Relaxed structures from a DFT study of one Mo atom on free-standing monolayer h-BN with a Stone-Wales defect

They can include metastable forms and reference structures, such as a clean host or a free molecule. Learned potentials proposed many of the starting structures, and made any amorphous part.

A slab (36 B and 36 N atoms), relaxed in r2SCAN+rVV10:
72
Lattice="14.9964 0 0 -7.4982 12.9873 0 0 0 14" pbc="T T F"
B 1.882 0.402 13.968
B 4.381 0.402 13.976
B 6.881 0.402 13.98
B 9.38 0.402 13.976
B 11.88 0.402 13.968
B 14.379 0.402 13.964
N -0.617 1.845 13.97
N 1.882 1.845 13.973
N 4.381 1.845 13.979
N 6.881 1.845 13.982
N 9.38 1.845 13.979
N 11.88 1.845 13.973
B 0.632 2.566 13.974
B 3.132 2.566 13.977
B 5.631 2.566 13.98
B 8.13 2.566 13.98
B 10.63 2.566 13.977
B 13.129 2.566 13.974
N -1.867 4.009 13.979
N 0.632 4.009 13.979
N 3.132 4.009 13.979
N 5.631 4.009 13.979
N 8.13 4.009 13.979
N 10.63 4.009 13.979
B -0.617 4.731 13.98
B 1.882 4.731 13.979
B 4.381 4.731 13.977
B 6.881 4.731 13.976
B 9.38 4.731 13.977
B 11.88 4.731 13.979
N -3.117 6.174 13.979
N -0.617 6.174 13.981
N 1.882 6.174 13.978
N 4.381 6.174 13.973
N 6.881 6.174 13.97
N 9.38 6.174 13.973
B -1.867 6.895 13.98
B 0.632 6.895 13.979
B 3.132 6.895 13.974
B 5.631 6.895 13.968
B 8.13 6.895 13.968
B 10.63 6.895 13.974
N -4.367 8.338 13.97
N -1.867 8.338 13.978
N 0.632 8.338 13.978
N 3.132 8.338 13.97
N 5.631 8.338 13.962
N 8.13 8.338 13.962
B -3.117 9.06 13.974
B -0.618 9.06 13.979
B 1.882 9.06 13.973
B 4.381 9.06 13.964
B 6.881 9.06 13.959
B 9.38 9.06 13.964
N -5.616 10.503 13.962
N -3.117 10.503 13.973
N -0.618 10.503 13.978
N 1.882 10.503 13.973
N 4.381 10.503 13.961
N 6.881 10.503 13.956
B -4.367 11.225 13.968
B -1.867 11.225 13.977
B 0.632 11.225 13.977
B 3.132 11.225 13.968
B 5.631 11.224 13.959
B 8.13 11.224 13.959
N -6.866 12.668 13.962
N -4.367 12.668 13.97
N -1.867 12.668 13.978
N 0.632 12.668 13.978
N 3.132 12.668 13.97
N 5.631 12.668 13.962
